Relaxed crystal structures

Cs3Sb2I9 (P-3m1), relaxed in PBE:
{"group": "P-3m1", "cell": {"a": 8.671, "c": 10.662}, "sites": [["Cs", "1a", 0, 0, 0], ["Cs", "2d", "1/3", "2/3", 0.3242], ["Sb", "2d", "1/3", "2/3", 0.815], ["I", "3e", 0.5, 0, 0], ["I", "6i", 0.1703, 0.8297, 0.6668]]}

CsTlBa2I6 (Pmn21), relaxed in PBE:
{"group": "Pmn2_1", "cell": {"a": 12.811, "b": 9.461, "c": 8.884}, "sites": [["Cs", "2a", 0, 0.8291, 0.975], ["Tl", "2a", 0, 0.3417, 0.5496], ["Ba", "4b", 0.7478, 0.7519, 0.5025], ["I", "2a", 0, 0.2087, 0.1549], ["I", "2a", 0, 0.6856, 0.3814], ["I", "4b", 0.8182, 0.0636, 0.6805], ["I", "4b", 0.6749, 0.4626, 0.2933]]}

Cs4AuI3 (Pm-3m), relaxed in PBE:
{"group": "Pm-3m", "cell": {"a": 7.779}, "sites": [["Au", "1a", 0, 0, 0], ["I", "3c", 0, 0.5, 0.5], ["Cs", "3d", 0.5, 0, 0], ["Cs", "1b", 0.5, 0.5, 0.5]]}

CsTlBa2I6 (R3), relaxed in PBE:
{"group": "R3", "cell": {"a": 9.125, "c": 23.563}, "sites": [["Ba", "3a", 0, 0, 0], ["Ba", "3a", 0, 0, 0.4928], ["Cs", "3a", 0, 0, 0.2801], ["Tl", "3a", 0, 0, 0.7978], ["I", "9b", 0.4155, 0.0247, 0.2342], ["I", "9b", 0.6402, 0.0181, 0.7367]]}

CsTlBa2I6 (R3), relaxed in PBE:
{"group": "R3", "cell": {"a": 9.031, "c": 24.238}, "sites": [["Ba", "3a", 0, 0, 0.167], ["Ba", "3a", 0, 0, 0.8555], ["Cs", "3a", 0, 0, 0.3732], ["Tl", "3a", 0, 0, 0.656], ["I", "9b", 0.3103, 0.0071, 0.2543], ["I", "9b", 0.6897, 0.9441, 0.7591]]}

CsBaLuI6 (P-31c), relaxed in PBE:
{"group": "P-31c", "cell": {"a": 8.504, "c": 16.492}, "sites": [["Cs", "2b", 0, 0, 0], ["Ba", "2c", "1/3", "2/3", 0.25], ["Lu", "2d", "2/3", "1/3", 0.25], ["I", "12i", 0.3899, 0.0402, 0.1423]]}

CsBaLuI6 (R3), relaxed in PBE:
{"group": "R3", "cell": {"a": 8.944, "c": 21.351}, "sites": [["Lu", "3a", 0, 0, 0], ["Ba", "3a", 0, 0, 0.4974], ["Cs", "3a", 0, 0, 0.2347], ["I", "9b", 0.0634, 0.3015, 0.0796], ["I", "9b", 0.9204, 0.6953, 0.919]]}

CsBaLuI6 (P312), relaxed in PBE:
{"group": "P312", "cell": {"a": 8.484, "c": 8.314}, "sites": [["Cs", "1a", 0, 0, 0], ["Ba", "1d", "1/3", "2/3", 0.5], ["Lu", "1f", "2/3", "1/3", 0.5], ["I", "6l", 0.3887, 0.04, 0.2862]]}
